Relaxed structures: amorphous Si68Y20Al12 oxynitride with 20% N

A learned potential made each cell by melting and quenching, and DFT then relaxed it at 0 K.

A cell of the glass, with its volume free (Al5N13O52Si26Y8), relaxed in r2SCAN+rVV10:
104
Lattice="10.9369 0 0 0 10.9369 0 0 0 10.9369" pbc="T T T"
Al 0.548 1.423 0.037
N 0.92 10.468 0.113
Si 7.928 6.549 0.244
O 6.18 3.034 0.274
Y 0.057 6.548 0.37
Si 5.289 7.789 0.52
O 4.39 6.401 0.733
Si 10.304 10.069 0.749
O 4.938 0.76 0.799
O 0.802 2.936 0.968
N 6.901 7.689 0.962
O 3.148 3.914 1.188
Y 3.137 10.609 1.203
O 10.061 0.641 1.347
N 9.032 5.93 1.35
Si 6.002 1.763 1.408
O 4.453 8.854 1.415
O 7.504 1.232 1.615
Y 5.342 4.654 1.701
N 10.194 8.708 1.709
Si 1.94 3.233 2.075
Si 8.905 1.125 2.443
O 2.583 1.73 2.374
Y 3.168 7.317 2.469
O 1.897 9.165 2.529
N 0.902 6.693 2.638
O 7.262 4.365 2.796
Si 8.561 5.311 2.81
Si 0.495 8.401 2.832
N 5.31 2.471 2.936
Y 8.132 8.626 2.948
O 9.517 2.433 3.043
O 3.999 0.061 3.392
Si 3.868 1.692 3.438
O 4.503 5.811 3.353
O 8.732 10.74 3.397
N 1.578 4.053 3.526
O 9.919 4.886 3.676
Si 0.546 5.444 3.726
O 8.079 6.55 3.908
O 6.348 10.02 3.929
O 4.042 8.48 4.268
O 10.825 8.732 4.274
Si 4.8 9.922 4.331
Al 6.265 2.986 4.69
O 7.584 1.709 4.802
O 3.129 2.216 4.775
Al 7.704 10.845 4.929
Si 1.82 3.164 5.037
Si 4.645 5.818 4.97
Y 9.338 3.002 5.074
O 4.992 4.27 5.349
O 0.696 5.867 5.292
O 7.555 4.384 5.433
Si 7.468 6.007 5.393
O 5.983 6.642 5.414
O 8.184 9.1 5.351
N 0.474 2.431 5.557
N 3.337 6.628 5.709
Si 0.286 9.269 5.799
O 5.343 1.891 5.864
Si 3.446 8.459 5.989
O 1.882 8.926 5.998
N 4.357 10.141 5.951
N 10.569 10.743 6.112
O 2.407 4.2 6.224
Si 1.961 5.82 6.332
O 8.264 6.733 6.585
Si 8.786 8.286 6.615
O 6.77 0 6.712
Si 5.102 0.52 6.674
Si 0.176 1.235 6.718
O 10.385 8.135 6.662
O 9.647 2.018 7.359
Y 4.365 3.395 7.366
O 3.967 8.214 7.597
O 1.428 1.142 7.735
O 1.671 6.273 7.812
O 4.246 1.16 7.95
N 8.338 9.081 8.108
Si 7.254 10.405 8.208
O 6.066 3.798 8.546
Al 2.701 0.807 8.803
O 5.749 10.044 8.77
O 7.858 0.763 8.941
Si 9.059 1.894 8.892
Si 4.39 9.147 8.859
O 3.421 4.163 9.196
O 0.087 8.664 9.248
Y 3.016 6.296 9.449
Si 9.377 8.717 9.415
N 2.965 9.974 9.408
O 8.386 3.231 9.55
O 10.316 1.554 9.765
Si 6.91 3.8 9.881
O 4.855 7.952 9.869
O 9.006 7.209 10.035
Si 1.478 9.244 9.998
O 2.244 1.815 10.216
Al 2.337 3.632 10.48
O 1.408 5.156 10.5
O 7 5.331 10.533
O 9.132 9.841 10.552
O 1.935 7.872 10.771

A cell of the glass, with its volume free (Al4N13O51Si27Y7), relaxed in r2SCAN+rVV10:
102
Lattice="10.9247 0 0 0 10.9247 0 0 0 10.9247" pbc="T T T"
N 2.539 10.093 0.004
Si 9.517 8.12 0.086
O 6.197 3.484 0.165
O 7.968 8.597 0.241
N 2.099 7.783 0.611
O 3.032 1.744 0.728
O 8.586 2.303 0.697
Y 3.997 3.805 0.684
O 0.983 5.367 0.711
Si 1.232 9.284 0.729
Si 7.108 2.585 1.207
N 5.727 6.705 1.213
O 5.959 9.604 1.274
O 10.826 1.18 1.531
Al 10.072 2.769 1.504
O 6.338 1.235 1.582
Si 1.842 6.448 1.599
O 9.988 7.663 1.56
Al 6.885 8.129 1.617
N 3.276 5.589 2.21
N 0.67 9.692 2.274
Si 5.709 10.847 2.281
O 4.132 0.217 2.446
Si 3.2 1.509 2.387
O 7.08 3.528 2.52
Si 4.784 6.47 2.625
Si 10.28 8.741 2.746
Si 0.462 0.382 2.836
N 3.72 3.011 2.926
O 8.863 9.598 2.898
O 1.068 6.787 2.981
N 9.672 3.493 3.15
O 1.89 1.084 3.218
O 1.297 3.871 3.446
Si 2.856 4.402 3.427
O 4.371 7.842 3.408
O 7.126 7.924 3.461
O 6.186 10.357 3.716
Si 8.1 3.428 3.775
O 5.532 5.609 3.811
O 10.563 0.339 4.188
Si 8.46 8.655 4.22
Al 5.585 8.811 4.215
Si 10.828 3.959 4.315
N 10.059 7.982 4.258
Si 0.466 6.921 4.539
O 7.626 2.108 4.668
O 7.832 4.677 4.804
O 3.161 4.834 4.949
O 10.776 5.461 4.936
Si 6.28 5.115 5.199
O 5.003 1.199 5.366
Y 3.43 2.586 5.498
O 5.582 3.615 5.456
O 1.642 7.415 5.483
Si 6.276 2.116 5.609
O 10.605 3.021 5.635
O 7.957 9.183 5.622
O 5.19 8.676 5.893
Y 3.654 6.85 6.072
Y 10.742 0.768 6.224
N 6.104 6.078 6.52
O 1.924 1.314 6.568
Al 6.659 9.054 6.775
O 6.722 2.086 7.166
O 9.047 1.303 7.535
Y 9.374 3.731 7.46
O 2.851 3.356 7.615
N 8.692 5.86 7.686
O 6.666 10.549 7.661
O 3.305 5.854 7.879
Si 7.068 6.419 7.888
Si 7.526 0.955 8.018
Si 1.844 2.112 7.996
O 10.657 7.773 8.109
O 7.025 8.06 8.165
O 0.101 10.445 8.158
O 0.266 2.404 8.293
Si 9.905 6.438 8.647
Si 3.463 4.554 8.761
Si 0.488 9.026 8.82
O 2.065 8.574 8.875
O 7.757 3.461 8.967
O 4.866 3.664 9.041
O 0.028 5.133 8.959
O 2.349 1.239 9.239
N 6.416 5.834 9.439
Si 6.414 4.117 9.516
O 7.855 0.614 9.594
Y 10.048 1.023 9.791
O 2.264 3.986 9.874
N 4.642 8.155 9.933
Y 6.289 9.785 9.874
O 4.775 0.402 10.04
O 9.475 6.769 10.17
Si 3.048 8.527 10.23
Si 0.75 4.47 10.302
Si 3.251 0.595 10.417
O 3.956 5.568 10.364
Si 5.217 6.636 10.439
N 10.761 9.25 10.485
O 10.814 3.224 10.862

A cell of the glass, with its volume free (Al5N13O52Si26Y8), relaxed in r2SCAN+rVV10:
104
Lattice="10.9319 0 0 0 10.9319 0 0 0 10.9319" pbc="T T T"
O 8.248 4.228 0.022
Si 1.762 2.039 0.341
Si 5.67 6.525 0.444
O 10.143 8.275 0.477
O 5.719 10.32 0.509
O 0.383 1.362 0.733
Si 9.678 1.366 0.719
Y 9.469 6.187 0.687
O 9.204 10.747 0.768
O 5.641 4.989 0.911
Al 4.202 3.891 0.98
O 3.02 5.127 1.22
Si 1.978 6.36 1.339
Si 9.742 9.408 1.54
O 2.774 2.424 1.557
O 5.555 7.528 1.767
Y 7.246 3.57 1.911
N 0.448 5.947 1.911
O 8.957 2.116 1.963
O 2.877 7.593 2.046
O 5.038 2.825 2.311
O 0.181 9.741 2.345
Y 6.417 9.849 2.319
O 8.146 5.602 2.445
O 8.502 8.996 2.557
O 3.904 0.3 2.748
Si 3.76 1.925 2.789
Si 4.281 7.526 2.861
O 1.007 1.143 3.302
O 1.065 3.741 3.329
Si 0.631 5.309 3.463
O 4.343 6.132 3.702
Si 0.62 10.537 3.689
N 4.681 8.899 3.825
O 7.926 3.669 4.045
Si 8.49 5.21 3.987
O 7.188 0.471 4.104
Si 3.612 10.252 4.102
Si 1.429 2.45 4.193
O 3.067 2.397 4.174
N 10.135 5.197 4.389
N 1.635 6.289 4.407
N 1.976 9.749 4.396
O 10.126 10.734 4.497
Y 9.146 1.807 4.78
Si 3.211 6.034 4.913
Y 8.638 9.124 4.946
O 10.553 7.899 5.014
N 8.222 6.536 5.205
Al 1.495 8.022 5.189
N 4.446 0.318 5.282
Si 6.155 0.337 5.397
O 0.562 2.311 5.548
Si 9.963 6.465 5.492
O 3.338 7.501 5.669
O 3.377 4.715 5.769
Al 5.007 8.394 5.813
O 6.484 9.663 5.809
O 5.76 6.852 6.157
O 7.322 4.467 6.423
N 6.571 1.621 6.538
Si 7.125 6.112 6.49
O 9.417 1.137 6.892
Al 3.879 0.252 7.021
O 10.304 6.145 7.036
O 1.261 8.331 7
O 9.186 9.379 6.972
O 4.089 9.322 7.109
Si 6.571 3.287 7.228
Al 3.63 4.378 7.405
Y 0.662 1.483 7.648
O 5.227 3.986 7.645
Si 2.472 9.209 7.585
N 2.199 10.859 7.617
Si 9.122 10.734 7.834
O 7.587 6.497 7.997
N 2.791 2.84 8.229
O 0.55 4.067 8.168
Si 6.577 1.132 8.251
Si 10.273 5.165 8.321
O 9.073 4.128 8.457
N 4.876 0.827 8.58
O 7.641 10.905 8.552
N 7.093 2.656 8.777
N 2.82 5.45 8.756
O 6.021 8.508 8.783
O 10.441 10.699 8.802
O 2.769 8.394 9.043
Si 1.904 4.05 9.086
Si 7.305 7.653 9.122
Y 10.647 8.44 9.103
Si 3.811 1.991 9.354
O 8.636 8.446 9.371
O 10.408 6.137 9.579
Si 8.391 3.271 9.654
Si 2.97 6.843 9.67
Y 4.679 9.686 9.8
O 9.303 2.02 10.194
O 2.667 1.11 10.258
O 4.456 2.996 10.426
O 4.43 7.025 10.416
O 1.437 3.466 10.532
O 7.062 6.863 10.608
O 1.772 6.951 10.749

A cell of the glass, with its volume free (Al4N12O50Si25Y8), relaxed in r2SCAN+rVV10:
99
Lattice="10.7569 0 0 0 10.7569 0 0 0 10.7569" pbc="T T T"
Si 10.152 1.37 0.02
N 10.386 10.488 0.144
O 8.579 1.88 0.227
Y 3.641 8.28 0.446
O 3.829 0.044 0.476
O 6.589 5.702 0.489
Si 1.1 3.683 0.551
O 0.298 2.296 1.044
O 6.958 10.421 0.999
O 2.618 3.72 1.109
O 0.315 4.81 1.447
N 0.602 8.133 1.354
Si 7.902 2.731 1.507
Si 10.605 9.613 1.619
N 6.259 2.554 1.715
O 8.444 4.28 1.666
Si 7.652 5.72 1.731
O 8.556 7.017 1.698
N 2.5 6.464 1.857
Y 5.053 0.479 2.188
Si 2.85 4.854 2.303
O 5.207 7.844 2.264
N 4.561 4.887 2.428
O 9.149 9.64 2.428
Al 8.051 0.241 2.477
O 0.799 10.432 2.636
Si 1.413 7.472 2.71
Si 5.335 3.43 2.801
N 8.672 1.938 2.859
O 4.115 2.322 2.983
Si 5.03 6.396 3.057
Y 7.424 8.265 3.065
Y 10.59 3.459 3.199
N 6.762 5.947 3.266
O 1.731 1.46 3.734
N 2.154 4.108 3.703
O 2.157 8.589 3.683
O 3.639 10.461 3.684
O 0.381 6.699 3.805
Si 1.959 10.477 3.783
N 6.777 10.594 3.762
Si 2.832 2.573 3.979
Al 7.781 2.544 4.388
N 6.061 3.491 4.467
O 4.287 6.678 4.453
N 8.551 4.254 4.654
Si 7.017 4.988 4.663
O 8.821 7.56 4.878
Y 4.151 8.682 5.142
Si 10.385 7.076 5.182
O 6.441 8.241 5.293
Si 7.049 0.031 5.429
O 0.096 3.44 5.36
O 1.629 10.399 5.406
O 3.506 2.533 5.464
O 7.671 1.511 5.789
Si 9.626 4.286 5.981
O 0.216 8.293 6.014
Al 5.035 3.069 6.084
Y 2.052 4.339 6.15
O 6.629 5.707 6.08
Si 7.867 8.272 6.053
O 8.217 9.856 6.112
O 10.259 5.793 6.15
O 5.665 10.579 6.432
Si 1.152 9.462 6.607
O 4.46 4.558 6.831
O 2.584 8.717 7.078
Si 5.406 5.824 7.176
O 1.997 6.165 7.184
O 4.472 7.18 7.216
O 8.994 3.763 7.329
O 1.586 2.721 7.414
O 5.715 2.165 7.478
O 8.239 7.673 7.491
Si 2.912 7.258 7.85
O 0.42 10.176 7.825
Si 5.429 0.61 7.883
Y 8.105 2.275 8.438
O 4 0.304 8.524
O 6.047 5.83 8.647
Si 1.124 2.658 8.897
O 6.606 0.25 9.025
Si 8.776 7.721 9.026
O 10.364 1.855 9.203
O 10.385 7.97 9.278
O 2.771 7.16 9.471
Al 0.405 9.611 9.47
O 7.353 3.769 9.643
O 8.509 6.221 9.585
N 0.966 4.119 9.721
Si 7.117 5.328 9.745
Si 3.017 0.281 9.849
O 2.092 1.6 9.772
O 8.04 8.944 9.781
O 2.141 9.661 9.844
O 5.435 8.844 10.183
Si 6.719 9.776 10.231
Y 0.738 6.376 10.574

A cell of the glass, with its volume free (Al5N12O50Si25Y7), relaxed in r2SCAN+rVV10:
99
Lattice="10.8793 0 0 0 10.8793 0 0 0 10.8793" pbc="T T T"
O 1.607 7.969 0.268
O 4.715 0.471 0.406
Y 7.718 8.282 0.421
O 0.898 10.717 0.361
N 4.315 7.869 0.465
N 0.691 2.443 0.629
Al 0.186 8.906 0.565
Si 4.273 9.692 0.697
Si 3.635 4.394 0.805
O 9.884 7.5 0.805
Si 8.211 0.431 0.906
Si 10.555 3.846 0.98
O 7.31 1.759 1.376
O 8.96 3.774 1.351
O 4.827 5.295 1.453
O 5.809 9.479 1.545
Si 5.139 6.902 1.624
O 6.73 6.966 1.661
O 3.13 9.991 1.823
Y 5.049 1.958 1.932
Al 1.589 10.689 2.041
Si 1.436 2.702 2.232
N 8.333 10.139 2.245
N 3.065 3.479 2.284
O 0.156 9.546 2.328
Si 8.086 2.893 2.368
O 0.434 4.008 2.461
Si 6.594 10.035 2.859
O 6.827 3.674 3.036
O 4.449 7.38 3.046
N 1.434 1.279 3.142
Si 9.708 9.654 3.342
N 5.945 0.554 3.426
O 8.967 2.085 3.399
Si 3.552 3.756 3.97
O 6.58 8.898 3.972
O 9.482 8.254 4.055
O 4.409 2.386 4.306
Al 6.47 4.808 4.322
N 4.626 5.014 4.367
Si 4.125 6.635 4.409
O 7.357 6.37 4.49
O 10.099 10.797 4.477
Al 0.858 0.621 4.761
O 2.569 6.681 4.83
Si 5.467 1.17 4.892
O 2.219 4.026 4.888
Si 6.646 7.738 5.024
O 1.975 10.322 5.36
Y 8.977 1.79 5.459
O 9.091 4.059 5.544
Y 9.556 6.634 5.487
O 5.155 7.282 5.574
Si 1.96 5.435 5.731
O 4.504 0.204 5.762
N 6.724 1.624 5.911
O 6.602 4.453 6.068
O 0.473 5.746 6.172
O 7.559 8.378 6.202
O 0.416 1.567 6.269
Si 3.153 10.547 6.398
Si 8.108 4.4 6.774
O 2.821 5.398 7.102
Y 4.901 5.111 7.312
O 9.853 8.488 7.292
O 3.612 9.259 7.271
N 8.481 5.87 7.442
O 2.669 0.809 7.548
Si 6.494 2.215 7.466
Si 8.29 8.996 7.491
Si 1.247 1.703 7.694
O 7.939 3.049 7.729
O 5.076 2.966 7.807
O 8.388 10.568 7.754
O 1.73 3.134 8.186
O 1.312 9.168 8.341
Si 7.571 6.476 8.697
O 7.601 8.186 8.743
Si 10.768 8.522 8.668
Si 2.895 8.93 8.682
O 6.494 1.206 8.784
O 6.054 6.022 8.807
O 0.412 1.079 8.943
Y 1.4 5.118 8.907
O 10.792 6.942 9.138
O 2.99 7.354 9.051
Al 8.041 0.455 9.297
Y 4.248 1.444 9.409
O 3.555 9.887 9.836
O 10.066 9.256 9.911
O 8.334 6.303 10.15
Si 9.951 6.352 10.507
N 9.297 1.038 10.627
Si 0.107 1.127 10.56
N 10.698 4.909 10.608
N 2.731 5.422 10.736
Si 2.91 7.11 10.721
O 7.371 10.415 10.658
O 4.25 3.098 10.871

A cell of the glass, with its volume free (Al4N13O49Si26Y7), relaxed in r2SCAN+rVV10:
99
Lattice="10.7933 0 0 0 10.7933 0 0 0 10.7933" pbc="T T T"
Si 6.838 5.234 0.149
N 8.454 0.833 0.278
Y 9.511 2.9 0.535
O 3.01 7.004 0.497
Si 3.079 0.77 0.734
Y 6.366 2.108 0.764
N 0.701 4.911 0.885
Si 7.887 10.19 0.895
O 6.187 10.345 0.989
O 4.038 2.004 1.066
O 1.528 1.164 1.246
N 9.741 7.26 1.321
O 3.664 10.184 1.387
Y 2.774 3.805 1.459
O 6.899 5.552 1.713
Si 0.227 6.166 1.931
O 5.046 7.92 1.888
Si 5.06 9.525 1.859
O 10.695 9.811 1.852
O 8.196 2.985 2.2
Al 3.313 7.076 2.275
Si 0.706 0.301 2.365
Si 9.686 8.672 2.45
O 1.462 7.061 2.547
N 8.105 9.419 2.471
O 3.708 5.332 2.587
O 5.677 3.303 2.852
Y 7.005 7.067 3.114
O 10.531 1.277 3.233
O 1.677 3.351 3.165
O 10.566 5.373 3.347
O 1.924 10.536 3.253
Si 7.188 2.894 3.459
O 5.449 9.787 3.508
O 7.011 1.287 3.629
Al 4.838 4.579 3.724
O 3.338 8.045 3.944
O 9.987 8.045 3.874
Al 7.27 10.425 3.884
Si 0.89 4.351 4.118
O 5.575 6.036 4.241
O 7.521 3.873 4.669
Si 4.401 9.029 4.718
Si 10.629 1.798 4.801
Y 0.997 7.303 4.835
Si 2.046 10.681 4.83
O 10.542 3.43 4.916
O 1.78 5.302 5.027
O 3.555 10.332 5.253
N 1.403 1.355 5.379
O 4.521 4.02 5.411
O 7.647 7.122 5.378
O 0.956 9.587 5.406
O 9.371 1.179 5.58
N 7.666 9.941 5.591
N 5.353 8.331 5.861
Y 8.86 4.919 5.96
Si 7.035 8.475 6.141
Y 5.483 6.118 6.347
Si 8.65 0.099 6.63
O 10.532 6.207 6.703
Si 4.574 3.148 6.756
O 6.011 2.401 6.902
Si 1.914 1.574 7.004
O 3.45 2.065 7.037
Si 0.558 9.747 7.029
O 9.194 3.416 7.392
O 0.982 8.217 7.39
N 9.832 10.108 7.52
O 1.044 2.788 7.591
O 7.338 5.574 7.57
N 1.742 0.02 7.675
O 7.189 8.131 7.751
O 4.531 4.356 7.898
N 7.895 0.706 8.047
Si 0.117 6.993 8.076
Si 6.621 1.674 8.206
Si 10.407 3.037 8.306
Si 7.826 6.816 8.495
O 3.942 6.583 8.901
N 9.477 7.174 8.97
Al 9.468 0.172 9.327
Si 4.128 5.014 9.335
N 1.296 6.546 9.257
Si 1.815 10.326 9.318
O 10.148 1.856 9.369
O 10.716 4.256 9.358
O 5.781 1.908 9.5
O 2.686 8.943 9.451
Si 2.73 7.384 9.771
O 2.695 4.383 9.926
O 0.322 10.203 9.888
O 2.837 0.631 9.957
Si 1.117 5.086 10.061
N 7.423 6.631 10.168
O 5.251 4.814 10.484
O 7.638 3.847 10.59
Si 8.912 7.487 10.587
O 8.452 9.077 10.607
